Relaxed structures from a DFT study of Ta on Rh's site at the 1/2⟨110⟩ 60° dislocation in Rh (Fm-3m)

They can include metastable forms and reference structures, such as a clean host or a free molecule. Learned potentials proposed many of the starting structures, and made any amorphous part.

The defect in the dipole's cell (Rh629Ta), relaxed in PBEsol with the first 426 atoms held:
630
Lattice="40.6923 0 -0.6684 1.2043 26.2167 0.6924 0 0 8.0214" pbc="T T T"
Rh 39.639 9.877 -0.299
Rh 22.783 5.244 -0.15
Rh 38.204 7.618 -0.202
Rh 35.098 9.699 -0.171
Rh 36.579 11.949 -0.233
Rh 33.828 0.95 -0.06
Rh 30.61 3.037 -0.112
Rh 35.337 3.162 -0.056
Rh 27.461 5.187 -0.125
Rh 32.133 5.243 -0.098
Rh 36.815 5.379 -0.078
Rh 24.398 7.395 -0.107
Rh 29.011 7.377 -0.102
Rh 19.806 7.525 -0.113
Rh 33.62 7.463 -0.122
Rh 25.966 9.565 -0.075
Rh 30.534 9.587 -0.102
Rh 21.406 9.667 -0.066
Rh 32.038 11.811 -0.119
Rh 38.6 1.124 0.007
Rh 40.088 3.338 0.003
Rh 2.021 7.829 0.24
Rh 0.868 5.543 0.703
Rh 36.815 22.917 0.705
Rh 38.303 25.131 0.701
Rh 2.701 1.299 0.774
Rh 40.088 20.876 0.786
Rh 41.566 23.092 0.764
Rh 7.524 1.367 0.937
Rh 4.237 3.482 0.891
Rh 40.325 14.306 0.942
Rh 38.699 18.637 0.91
Rh 12.33 1.321 1.006
Rh 9.119 3.534 1.036
Rh 40.47 7.722 1.049
Rh 38.845 12.043 1.031
Rh 37.264 16.377 1.008
Rh 13.991 3.427 1.091
Rh 5.761 5.64 1.101
Rh 37.373 9.78 1.11
Rh 35.793 14.118 1.095
Rh 25.124 5.201 1.198
Rh 29.797 5.202 1.227
Rh 20.435 5.313 1.179
Rh 34.471 5.305 1.249
Rh 15.682 5.508 1.171
Rh 10.679 5.668 1.161
Rh 22.096 7.448 1.227
Rh 26.704 7.371 1.234
Rh 31.317 7.41 1.23
Rh 35.918 7.533 1.186
Rh 17.535 7.624 1.223
Rh 13.092 7.872 1.235
Rh 32.817 9.634 1.207
Rh 34.31 11.87 1.167
Rh 36.211 1.033 1.312
Rh 32.972 3.09 1.255
Rh 37.709 3.246 1.306
Rh 39.172 5.462 1.281
Rh 8.712 7.89 1.279
Rh 23.683 9.601 1.267
Rh 28.251 9.561 1.252
Rh 19.139 9.757 1.275
Rh 14.644 9.988 1.295
Rh 10.167 10.113 1.344
Rh 16.198 12.118 1.341
Rh 4.257 7.856 1.431
Rh 5.706 10.07 1.444
Rh 7.198 12.293 1.428
Rh 11.697 12.292 1.371
Rh 13.247 14.443 1.402
Rh 8.709 14.504 1.432
Rh 14.805 16.59 1.442
Rh 2.382 25.305 1.436
Rh 2.685 12.212 1.54
Rh 4.172 14.444 1.496
Rh 1.112 16.556 1.548
Rh 5.676 16.668 1.478
Rh 10.244 16.691 1.451
Rh 2.59 18.792 1.498
Rh 7.199 18.879 1.478
Rh 11.812 18.861 1.483
Rh 4.077 21.012 1.474
Rh 13.427 21.012 1.526
Rh 8.749 21.069 1.501
Rh 5.6 23.218 1.488
Rh 7.151 25.407 1.544
Rh 1.209 9.975 1.613
Rh 15.054 23.141 1.586
Rh 10.326 23.24 1.551
Rh 11.919 25.398 1.622
Rh 35.906 25.035 1.999
Rh 0.304 1.219 2.051
Rh 1.797 3.434 2.077
Rh 37.731 20.793 2.1
Rh 39.194 23.009 2.075
Rh 40.692 25.222 2.07
Rh 5.11 1.342 2.204
Rh 40.986 18.722 2.196
Rh 9.931 1.367 2.315
Rh 6.673 3.512 2.323
Rh 3.327 5.594 2.303
Rh 41.111 12.137 2.288
Rh 39.531 16.474 2.272
Rh 36.434 18.532 2.334
Rh 14.732 1.227 2.363
Rh 16.392 3.313 2.441
Rh 11.568 3.517 2.406
Rh 39.639 9.877 2.374
Rh 36.579 11.949 2.441
Rh 38.059 14.212 2.351
Rh 22.783 5.244 2.524
Rh 27.461 5.187 2.549
Rh 18.073 5.403 2.511
Rh 13.223 5.612 2.504
Rh 8.193 5.663 2.482
Rh 38.204 7.618 2.472
Rh 35.098 9.699 2.502
Rh 33.828 0.95 2.613
Rh 30.61 3.037 2.562
Rh 35.337 3.162 2.617
Rh 32.133 5.243 2.576
Rh 36.815 5.379 2.596
Rh 24.398 7.395 2.567
Rh 29.011 7.377 2.572
Rh 19.806 7.525 2.561
Rh 33.62 7.463 2.552
Rh 15.296 7.746 2.563
Rh 10.905 7.923 2.589
Rh 25.966 9.565 2.599
Rh 30.534 9.587 2.572
Rh 21.406 9.667 2.608
Rh 16.886 9.868 2.619
Rh 32.038 11.811 2.554
Rh 38.6 1.124 2.681
Rh 40.088 3.338 2.677
Rh 6.492 7.859 2.666
Rh 7.936 10.096 2.723
Rh 12.404 10.082 2.652
Rh 18.446 12.002 2.666
Rh 13.949 12.223 2.691
Rh 9.446 12.31 2.731
Rh 15.511 14.36 2.73
Rh 4.946 12.263 2.812
Rh 6.442 14.485 2.795
Rh 10.978 14.492 2.751
Rh 3.393 16.621 2.843
Rh 7.96 16.694 2.798
Rh 12.528 16.655 2.783
Rh 4.893 18.845 2.82
Rh 14.114 18.809 2.823
Rh 9.506 18.885 2.816
Rh 1.739 20.95 2.801
Rh 6.413 21.054 2.822
Rh 3.238 23.165 2.794
Rh 4.764 25.371 2.82
Rh 2.021 7.829 2.913
Rh 3.464 10.04 2.855
Rh 1.901 14.385 2.884
Rh 11.086 21.055 2.852
Rh 7.963 23.243 2.859
Rh 12.687 23.206 2.908
Rh 9.538 25.418 2.928
Rh 14.3 25.339 2.979
Rh 2.701 1.299 3.447
Rh 0.868 5.543 3.376
Rh 36.815 22.917 3.379
Rh 41.566 23.092 3.438
Rh 38.303 25.131 3.375
Rh 40.088 20.876 3.459
Rh 7.524 1.367 3.611
Rh 4.237 3.482 3.565
Rh 40.325 14.306 3.616
Rh 38.699 18.637 3.584
Rh 12.33 1.321 3.679
Rh 9.119 3.534 3.71
Rh 40.47 7.722 3.722
Rh 38.845 12.043 3.705
Rh 37.264 16.377 3.682
Rh 13.991 3.427 3.765
Rh 15.682 5.508 3.845
Rh 5.761 5.64 3.775
Rh 10.679 5.668 3.835
Rh 37.373 9.78 3.784
Rh 34.31 11.87 3.84
Rh 35.793 14.118 3.769
Rh 32.972 3.09 3.929
Rh 25.124 5.201 3.871
Rh 29.797 5.202 3.901
Rh 20.435 5.313 3.852
Rh 34.471 5.305 3.923
Rh 22.096 7.448 3.901
Rh 26.704 7.371 3.908
Rh 31.317 7.41 3.904
Rh 35.918 7.533 3.86
Rh 17.535 7.624 3.897
Rh 13.092 7.872 3.909
Rh 23.683 9.601 3.941
Rh 28.251 9.561 3.926
Rh 32.817 9.634 3.881
Rh 19.139 9.757 3.949
Rh 36.211 1.033 3.985
Rh 37.709 3.246 3.98
Rh 39.172 5.462 3.955
Rh 8.712 7.89 3.953
Rh 14.644 9.988 3.969
Rh 10.167 10.113 4.018
Rh 16.198 12.118 4.015
Rh 11.697 12.292 4.044
Rh 4.257 7.856 4.105
Rh 5.706 10.07 4.117
Rh 7.198 12.293 4.102
Rh 13.247 14.443 4.076
Rh 8.709 14.504 4.106
Rh 14.805 16.59 4.116
Rh 10.244 16.691 4.125
Rh 4.077 21.012 4.148
Rh 2.382 25.305 4.11
Rh 2.685 12.212 4.213
Rh 4.172 14.444 4.17
Rh 1.112 16.556 4.222
Rh 5.676 16.668 4.152
Rh 2.59 18.792 4.172
Rh 7.199 18.879 4.152
Rh 11.812 18.861 4.156
Rh 13.427 21.012 4.2
Rh 8.749 21.069 4.175
Rh 5.6 23.218 4.161
Rh 10.326 23.24 4.225
Rh 7.151 25.407 4.217
Rh 1.209 9.975 4.286
Rh 15.054 23.141 4.26
Rh 11.919 25.398 4.295
Rh 0.304 1.219 4.725
Rh 39.194 23.009 4.749
Rh 35.906 25.035 4.672
Rh 40.692 25.222 4.744
Rh 1.797 3.434 4.751
Rh 37.731 20.793 4.774
Rh 5.11 1.342 4.877
Rh 39.531 16.474 4.946
Rh 40.986 18.722 4.87
Rh 14.732 1.227 5.036
Rh 9.931 1.367 4.989
Rh 6.672 3.512 4.996
Rh 3.327 5.594 4.977
Rh 39.639 9.877 5.048
Rh 41.111 12.137 4.962
Rh 38.059 14.212 5.025
Rh 36.434 18.532 5.008
Rh 16.392 3.313 5.115
Rh 11.568 3.517 5.079
Rh 38.204 7.618 5.146
Rh 36.579 11.949 5.114
Rh 30.61 3.037 5.236
Rh 22.783 5.244 5.198
Rh 27.461 5.187 5.223
Rh 32.133 5.243 5.25
Rh 18.073 5.403 5.184
Rh 13.223 5.612 5.177
Rh 8.193 5.663 5.156
Rh 24.398 7.395 5.241
Rh 29.011 7.377 5.246
Rh 19.806 7.525 5.234
Rh 33.62 7.463 5.226
Rh 15.296 7.746 5.237
Rh 30.534 9.587 5.246
Rh 35.098 9.699 5.176
Rh 32.038 11.811 5.228
Rh 33.828 0.95 5.287
Rh 35.337 3.162 5.291
Rh 40.088 3.338 5.35
Rh 36.815 5.379 5.27
Rh 6.492 7.859 5.34
Rh 10.905 7.923 5.263
Rh 25.966 9.565 5.272
Rh 21.406 9.667 5.282
Rh 16.886 9.868 5.293
Rh 12.404 10.082 5.325
Rh 18.446 12.002 5.34
Rh 38.6 1.124 5.354
Rh 7.936 10.096 5.397
Rh 13.949 12.223 5.365
Rh 9.446 12.31 5.404
Rh 15.511 14.36 5.403
Rh 10.978 14.492 5.425
Rh 3.464 10.04 5.529
Rh 4.946 12.263 5.486
Rh 6.442 14.485 5.469
Rh 3.393 16.621 5.517
Rh 7.96 16.694 5.472
Rh 12.528 16.655 5.456
Rh 4.893 18.845 5.494
Rh 14.114 18.809 5.497
Rh 9.506 18.885 5.49
Rh 1.739 20.95 5.475
Rh 6.413 21.054 5.496
Rh 11.086 21.055 5.526
Rh 3.238 23.165 5.468
Rh 7.963 23.243 5.533
Rh 4.764 25.371 5.494
Rh 2.021 7.829 5.587
Rh 1.901 14.385 5.557
Rh 12.687 23.206 5.582
Rh 9.538 25.418 5.602
Rh 14.3 25.339 5.653
Rh 0.868 5.543 6.05
Rh 38.303 25.131 6.049
Rh 2.701 1.299 6.121
Rh 40.088 20.876 6.133
Rh 36.815 22.917 6.052
Rh 41.566 23.092 6.112
Rh 4.237 3.482 6.239
Rh 7.524 1.367 6.284
Rh 40.325 14.306 6.29
Rh 38.699 18.637 6.258
Rh 12.33 1.321 6.353
Rh 13.991 3.427 6.438
Rh 9.119 3.534 6.383
Rh 5.761 5.64 6.449
Rh 40.47 7.722 6.396
Rh 38.845 12.043 6.378
Rh 35.793 14.118 6.442
Rh 37.264 16.377 6.356
Rh 25.124 5.201 6.545
Rh 20.435 5.313 6.526
Rh 15.682 5.508 6.518
Rh 10.679 5.668 6.509
Rh 35.918 7.533 6.533
Rh 37.373 9.78 6.457
Rh 34.31 11.87 6.514
Rh 32.972 3.09 6.603
Rh 29.797 5.202 6.575
Rh 34.471 5.305 6.596
Rh 39.172 5.462 6.629
Rh 22.096 7.448 6.574
Rh 26.704 7.371 6.581
Rh 31.317 7.41 6.577
Rh 17.535 7.624 6.571
Rh 8.712 7.89 6.627
Rh 13.092 7.872 6.583
Rh 23.683 9.601 6.614
Rh 28.251 9.561 6.599
Rh 32.817 9.634 6.554
Rh 19.139 9.757 6.622
Rh 14.644 9.988 6.643
Rh 36.211 1.033 6.659
Rh 37.709 3.246 6.654
Rh 10.167 10.113 6.691
Rh 16.198 12.118 6.689
Rh 11.697 12.292 6.718
Rh 4.257 7.856 6.778
Rh 5.706 10.071 6.791
Rh 7.198 12.293 6.775
Rh 4.172 14.444 6.843
Rh 13.247 14.443 6.75
Rh 8.709 14.504 6.78
Rh 14.805 16.59 6.79
Rh 5.676 16.668 6.826
Rh 10.244 16.691 6.799
Rh 2.59 18.792 6.846
Rh 7.199 18.879 6.826
Rh 11.812 18.861 6.83
Rh 4.077 21.012 6.821
Rh 8.749 21.069 6.848
Rh 5.6 23.218 6.835
Rh 2.382 25.305 6.784
Rh 2.685 12.212 6.887
Rh 1.112 16.556 6.895
Rh 13.427 21.012 6.874
Rh 15.054 23.141 6.934
Rh 10.326 23.24 6.898
Rh 7.151 25.407 6.891
Rh 1.209 9.975 6.96
Rh 11.919 25.398 6.969
Rh 35.906 25.035 7.346
Rh 0.304 1.219 7.398
Rh 1.797 3.434 7.424
Rh 37.731 20.793 7.447
Rh 39.194 23.009 7.422
Rh 40.692 25.222 7.417
Rh 40.986 18.722 7.544
Rh 5.11 1.342 7.551
Rh 41.111 12.137 7.635
Rh 39.531 16.474 7.62
Rh 14.732 1.227 7.71
Rh 9.931 1.367 7.662
Rh 6.672 3.512 7.67
Rh 3.327 5.594 7.651
Rh 38.059 14.212 7.698
Rh 36.434 18.532 7.681
Rh 16.392 3.313 7.788
Rh 11.568 3.517 7.753
Rh 8.193 5.663 7.829
Rh 18.073 5.403 7.858
Rh 13.223 5.612 7.851
Rh 15.296 7.746 7.911
Rh 10.905 7.924 7.936
Rh 6.492 7.859 8.014
Rh 16.886 9.868 7.967
Rh 12.404 10.082 7.999
Rh 18.446 12.002 8.014
Rh 13.949 12.223 8.038
Rh 7.936 10.096 8.07
Rh 9.446 12.31 8.078
Rh 15.511 14.36 8.078
Rh 6.442 14.485 8.143
Rh 10.978 14.492 8.1
Rh 7.96 16.694 8.146
Rh 12.528 16.655 8.131
Rh 1.739 20.95 8.149
Rh 3.238 23.165 8.142
Rh 3.464 10.04 8.202
Rh 4.946 12.263 8.16
Rh 1.901 14.385 8.232
Rh 3.393 16.621 8.191
Rh 4.893 18.845 8.168
Rh 14.114 18.809 8.171
Rh 9.506 18.885 8.164
Rh 6.413 21.054 8.171
Rh 11.086 21.055 8.2
Rh 7.963 23.243 8.207
Rh 4.764 25.371 8.168
Rh 12.687 23.206 8.256
Rh 14.3 25.339 8.327
Rh 9.538 25.418 8.276
Rh 19.524 1.009 -0.279
Rh 24.293 0.856 -0.239
Rh 29.064 0.851 -0.16
Rh 25.886 3.016 -0.171
Rh 21.157 3.116 -0.208
Rh 33.527 14.041 -0.163
Rh 27.503 11.747 -0.056
Rh 29.015 13.962 -0.051
Rh 22.963 11.811 -0.026
Rh 24.513 13.959 0.007
Rh 26.046 16.137 0.035
Rh 23.128 18.385 0.146
Rh 27.493 18.398 0.107
Ta 25.52 20.558 0.218
Rh 30.454 20.615 0.29
Rh 27.082 22.707 0.345
Rh 22.232 22.825 0.288
Rh 23.887 24.933 0.379
Rh 31.977 22.77 0.503
Rh 28.724 24.912 0.457
Rh 33.511 24.957 0.608
Rh 35.347 20.712 0.678
Rh 17.13 1.118 1.042
Rh 26.674 0.839 1.131
Rh 21.91 0.92 1.073
Rh 23.524 3.051 1.145
Rh 18.781 3.206 1.117
Rh 34.19 18.425 1.133
Rh 31.45 0.887 1.233
Rh 28.249 3.014 1.194
Rh 31.266 13.991 1.238
Rh 32.747 16.212 1.193
Rh 25.233 11.759 1.298
Rh 29.769 11.77 1.255
Rh 20.699 11.894 1.32
Rh 26.767 13.937 1.317
Rh 28.269 16.163 1.33
Rh 22.259 14.027 1.36
Rh 17.765 14.255 1.384
Rh 23.805 16.157 1.399
Rh 19.326 16.389 1.433
Rh 29.716 18.397 1.391
Rh 25.296 18.3 1.489
Rh 20.918 18.514 1.492
Rh 16.405 18.731 1.49
Rh 18.133 20.855 1.539
Rh 22.985 20.642 1.553
Rh 28.029 20.594 1.584
Rh 24.647 22.727 1.648
Rh 19.822 22.943 1.609
Rh 29.545 22.74 1.743
Rh 26.284 24.888 1.744
Rh 21.484 25.027 1.692
Rh 16.686 25.248 1.659
Rh 32.903 20.661 1.772
Rh 31.109 24.913 1.861
Rh 34.42 22.824 1.978
Rh 24.294 0.861 2.434
Rh 19.521 1.011 2.394
Rh 35.003 16.279 2.436
Rh 29.061 0.849 2.514
Rh 25.887 3.017 2.503
Rh 21.158 3.114 2.468
Rh 33.527 14.041 2.51
Rh 27.503 11.747 2.619
Rh 22.962 11.809 2.648
Rh 29.015 13.961 2.623
Rh 30.505 16.183 2.607
Rh 31.956 18.391 2.614
Rh 24.512 13.952 2.681
Rh 20.012 14.138 2.71
Rh 26.052 16.102 2.714
Rh 21.567 16.266 2.757
Rh 17.072 16.499 2.776
Rh 23.117 18.378 2.822
Rh 27.493 18.363 2.778
Rh 18.675 18.632 2.828
Rh 25.559 20.566 2.861
Rh 20.495 20.749 2.892
Rh 15.774 20.943 2.873
Rh 17.429 23.053 2.936
Rh 30.492 20.616 2.975
Rh 27.095 22.718 3.022
Rh 22.226 22.823 2.964
Rh 19.08 25.141 3.01
Rh 28.691 24.887 3.125
Rh 23.872 24.954 3.065
Rh 31.992 22.777 3.178
Rh 33.515 24.96 3.281
Rh 35.344 20.711 3.352
Rh 21.909 0.919 3.75
Rh 17.13 1.117 3.716
Rh 26.674 0.838 3.803
Rh 23.524 3.052 3.819
Rh 18.779 3.206 3.79
Rh 34.191 18.424 3.807
Rh 31.449 0.887 3.906
Rh 28.248 3.013 3.868
Rh 29.77 11.771 3.929
Rh 31.266 13.991 3.912
Rh 32.747 16.212 3.868
Rh 25.233 11.757 3.973
Rh 20.699 11.895 3.994
Rh 26.768 13.933 3.995
Rh 22.26 14.029 4.034
Rh 28.278 16.161 4.004
Rh 17.765 14.254 4.058
Rh 23.808 16.164 4.074
Rh 19.325 16.388 4.106
Rh 25.304 18.32 4.145
Rh 29.721 18.396 4.061
Rh 20.914 18.513 4.165
Rh 16.403 18.73 4.164
Rh 22.983 20.637 4.225
Rh 28.044 20.591 4.249
Rh 18.128 20.855 4.216
Rh 24.643 22.729 4.32
Rh 19.816 22.947 4.284
Rh 16.686 25.248 4.333
Rh 32.906 20.661 4.449
Rh 29.55 22.742 4.418
Rh 26.277 24.887 4.417
Rh 21.474 25.029 4.365
Rh 31.109 24.914 4.533
Rh 34.421 22.826 4.652
Rh 24.294 0.861 5.11
Rh 19.521 1.01 5.07
Rh 21.157 3.115 5.138
Rh 35.003 16.279 5.111
Rh 29.062 0.849 5.186
Rh 25.886 3.017 5.176
Rh 33.527 14.041 5.185
Rh 27.503 11.749 5.291
Rh 22.963 11.81 5.321
Rh 29.015 13.961 5.298
Rh 30.506 16.183 5.283
Rh 31.957 18.389 5.289
Rh 24.512 13.955 5.355
Rh 20.013 14.138 5.384
Rh 26.052 16.113 5.371
Rh 21.567 16.266 5.431
Rh 17.072 16.499 5.45
Rh 23.116 18.378 5.494
Rh 27.493 18.37 5.454
Rh 18.675 18.632 5.504
Rh 20.496 20.748 5.548
Rh 15.774 20.943 5.545
Rh 25.561 20.58 5.602
Rh 30.493 20.614 5.632
Rh 22.224 22.823 5.633
Rh 17.428 23.052 5.611
Rh 27.099 22.728 5.695
Rh 23.867 24.957 5.714
Rh 19.079 25.14 5.686
Rh 28.693 24.89 5.802
Rh 31.989 22.777 5.853
Rh 35.345 20.712 6.025
Rh 33.516 24.96 5.955
Rh 21.91 0.92 6.426
Rh 17.13 1.117 6.39
Rh 26.674 0.839 6.477
Rh 28.248 3.014 6.541
Rh 23.524 3.051 6.493
Rh 18.781 3.206 6.464
Rh 32.747 16.213 6.543
Rh 34.19 18.426 6.482
Rh 31.451 0.887 6.58
Rh 25.233 11.76 6.647
Rh 29.769 11.769 6.603
Rh 31.266 13.991 6.586
Rh 20.699 11.894 6.667
Rh 26.766 13.938 6.67
Rh 22.259 14.028 6.708
Rh 17.765 14.255 6.732
Rh 23.806 16.16 6.75
Rh 28.271 16.165 6.678
Rh 29.715 18.405 6.737
Rh 19.325 16.39 6.78
Rh 25.298 18.299 6.793
Rh 20.919 18.516 6.839
Rh 16.405 18.731 6.838
Rh 22.983 20.645 6.897
Rh 28.027 20.604 6.918
Rh 18.132 20.855 6.891
Rh 24.654 22.734 7.001
Rh 19.821 22.943 6.959
Rh 21.482 25.028 7.039
Rh 16.686 25.248 7.007
Rh 32.898 20.662 7.121
Rh 29.55 22.746 7.091
Rh 26.285 24.891 7.092
Rh 31.113 24.915 7.205
Rh 34.417 22.823 7.326
Rh 35.003 16.279 7.784
Rh 30.502 16.184 7.955
Rh 31.952 18.396 7.965
Rh 20.012 14.138 8.058
Rh 21.565 16.265 8.105
Rh 17.073 16.5 8.124
Rh 18.679 18.634 8.177
Rh 20.535 20.75 8.23
Rh 15.774 20.943 8.22
Rh 17.429 23.052 8.284
Rh 19.08 25.14 8.359
